Relaxed crystal structures

Y3ScO (Pm-3m), relaxed in r2SCAN:
{"group": "Pm-3m", "cell": {"a": 4.896}, "sites": [["Y", "3c", 0, 0.5, 0.5], ["Sc", "1a", 0, 0, 0], ["O", "1b", 0.5, 0.5, 0.5]]}

MnFe3Al4 (P4/mmm), relaxed in r2SCAN:
{"group": "P4/mmm", "cell": {"a": 2.65, "c": 14.861}, "sites": [["Mn", "1a", 0, 0, 0], ["Fe", "1b", 0, 0, 0.5], ["Fe", "2g", 0, 0, 0.2514], ["Al", "2h", 0.5, 0.5, 0.1265], ["Al", "2h", 0.5, 0.5, 0.3753]]}

MnFe3Al4 (I4/mmm), relaxed in r2SCAN:
{"group": "I4/mmm", "cell": {"a": 6.054, "c": 5.601}, "sites": [["Mn", "2a", 0, 0, 0], ["Fe", "2b", 0, 0, 0.5], ["Fe", "4c", 0, 0.5, 0], ["Al", "8f", 0.25, 0.25, 0.25]]}

MnFe3Al4 (Im-3m), relaxed in PBEsol:
{"group": "Im-3m", "cell": {"a": 5.727}, "sites": [["Mn", "2a", 0, 0, 0], ["Fe", "6b", 0, 0.5, 0.5], ["Al", "8c", 0.25, 0.25, 0.25]]}

TaMn (Pm-3m), relaxed in r2SCAN:
{"group": "Pm-3m", "cell": {"a": 3.045}, "sites": [["Ta", "1a", 0, 0, 0], ["Mn", "1b", 0.5, 0.5, 0.5]]}

Sc2Tc3Fe (P63/mmc), relaxed in r2SCAN:
{"group": "P6_3/mmc", "cell": {"a": 5.132, "c": 8.576}, "sites": [["Sc", "4f", "1/3", "2/3", 0.0654], ["Tc", "6h", 0.8306, 0.6612, 0.25], ["Fe", "2a", 0, 0, 0]]}

Mo6Fe7 (R-3m), relaxed in PBEsol:
{"group": "R-3m", "cell": {"a": 4.684, "c": 25.489}, "sites": [["Mo", "6c", 0, 0, 0.1649], ["Mo", "6c", 0, 0, 0.3486], ["Mo", "6c", 0, 0, 0.4512], ["Fe", "3a", 0, 0, 0], ["Fe", "18h", 0.165, 0.835, 0.7424]]}

NiAl (Pm-3m), relaxed in PBEsol:
{"group": "Pm-3m", "cell": {"a": 2.862}, "sites": [["Ni", "1a", 0, 0, 0], ["Al", "1b", 0.5, 0.5, 0.5]]}
